Relaxed surfaces of Fe3Ni2Cu3 (P4/mmm)

Miller indices refer to the conventional cell with roughly a = 2.5 Å, c = 14.3 Å. A slab's termination, or an adsorbate's site, needn't be the most stable one. Unless it was free, the lattice is the bulk crystal's, which may come from another functional.

A (001) slab (3 Cu, 3 Fe and 2 Ni atoms, net moment 10.1 μB), relaxed in r2SCAN with the first 4 atoms held:
8
Lattice="2.5155 0 0 0 2.5155 0 0 0 26.7498" pbc="T T F"
Fe 0 0 10.756
Ni 1.258 1.258 12.505
Fe 0 0 14.277
Ni 1.258 1.258 16.05
Cu 0 0 7.11
Cu 1.258 1.258 8.865
Fe 0 0 17.796
Cu 1.258 1.258 19.613

A (104) slab (15 Cu, 15 Fe and 10 Ni atoms, net moment 51.6 μB), relaxed in r2SCAN:
40
Lattice="2.5155 0 0 0 17.5791 0 0 0 22.4845" pbc="T T F"
Ni 1.258 0.731 7.144
Fe 0 2.871 7.126
Cu 1.258 5.162 7.128
Cu 0 7.371 7.114
Cu 1.258 9.587 7.108
Fe 0 16.208 7.123
Fe 0 11.902 7.201
Ni 1.258 14.056 7.222
Fe 0 1.461 9.123
Cu 1.258 3.725 9.193
Cu 0 5.917 9.174
Cu 1.258 8.109 9.158
Fe 0 10.36 9.195
Ni 1.258 12.511 9.203
Fe 0 14.681 9.231
Ni 1.258 16.851 9.16
Fe 0 -0.001 11.222
Cu 1.258 2.262 11.25
Cu 0 4.47 11.242
Cu 1.258 6.679 11.235
Ni 1.258 11.078 11.234
Fe 0 13.26 11.242
Fe 0 8.942 11.263
Ni 1.258 15.442 11.25
Cu 1.258 0.832 13.327
Cu 0 3.023 13.31
Cu 1.258 5.216 13.292
Ni 1.258 9.668 13.325
Fe 0 11.838 13.253
Ni 1.258 14.008 13.282
Fe 0 16.16 13.29
Fe 0 7.479 13.361
Ni 1.258 8.209 15.34
Ni 1.258 12.464 15.263
Fe 0 14.618 15.284
Cu 0 1.57 15.371
Cu 1.258 3.779 15.356
Fe 0 6.07 15.359
Fe 0 10.312 15.362
Cu 1.258 16.932 15.377

A (103) slab (30 Cu, 30 Fe and 20 Ni atoms, net moment 103.5 μB), relaxed in r2SCAN:
80
Lattice="2.5155 0 0 0 32.5412 0 0 0 25.2827" pbc="T T F"
Fe 0 32.494 7.191
Ni 1.258 30.378 7.413
Ni 1.258 14.139 7.498
Fe 0 28.274 7.69
Fe 0 12.048 7.773
Cu 1.258 9.772 7.937
Cu 1.258 25.994 7.899
Cu 0 7.581 8.19
Cu 0 23.811 8.185
Cu 1.258 5.393 8.469
Cu 1.258 21.632 8.477
Fe 0 3.117 8.71
Fe 0 19.362 8.747
Ni 1.258 1.037 8.964
Ni 1.258 17.243 9.018
Fe 0 15.153 9.304
Fe 0 31.38 9.299
Ni 1.258 29.201 9.586
Ni 1.258 12.99 9.657
Fe 0 10.824 9.914
Fe 0 27.057 9.867
Cu 1.258 8.57 10.135
Cu 1.258 24.816 10.119
Cu 0 6.397 10.411
Cu 0 22.649 10.416
Cu 1.258 4.226 10.686
Cu 1.258 20.476 10.699
Fe 0 1.99 10.906
Fe 0 18.221 10.898
Ni 1.258 32.391 11.22
Ni 1.258 16.078 11.255
Fe 0 30.221 11.503
Fe 0 13.937 11.594
Ni 1.258 11.777 11.844
Ni 1.258 28.045 11.787
Fe 0 9.646 12.123
Fe 0 25.924 12.092
Cu 1.258 7.399 12.365
Cu 1.258 23.682 12.367
Cu 0 5.219 12.641
Cu 0 21.489 12.641
Cu 1.258 3.038 12.918
Cu 1.258 19.296 12.916
Fe 0 0.791 13.16
Fe 0 17.054 13.191
Ni 1.258 31.201 13.438
Ni 1.258 14.934 13.495
Fe 0 29.042 13.689
Fe 0 12.757 13.78
Ni 1.258 26.901 14.028
Ni 1.258 10.588 14.063
Fe 0 8.447 14.376
Fe 0 24.757 14.385
Cu 1.258 6.211 14.597
Cu 1.258 22.503 14.584
Cu 0 4.041 14.872
Cu 0 20.329 14.867
Cu 1.258 1.867 15.148
Cu 1.258 18.162 15.163
Fe 0 15.922 15.416
Fe 0 32.155 15.369
Ni 1.258 29.988 15.626
Ni 1.258 13.778 15.697
Fe 0 11.598 15.984
Fe 0 27.826 15.979
Ni 1.258 9.4 16.319
Ni 1.258 25.736 16.265
Fe 0 23.617 16.536
Fe 0 7.32 16.573
Cu 1.258 5.044 16.814
Cu 1.258 21.346 16.805
Cu 0 2.857 17.092
Cu 0 19.167 17.098
Cu 1.258 0.665 17.346
Cu 1.258 16.984 17.384
Fe 0 30.931 17.509
Fe 0 14.704 17.592
Ni 1.258 28.84 17.785
Ni 1.258 12.601 17.87
Fe 0 10.484 18.092
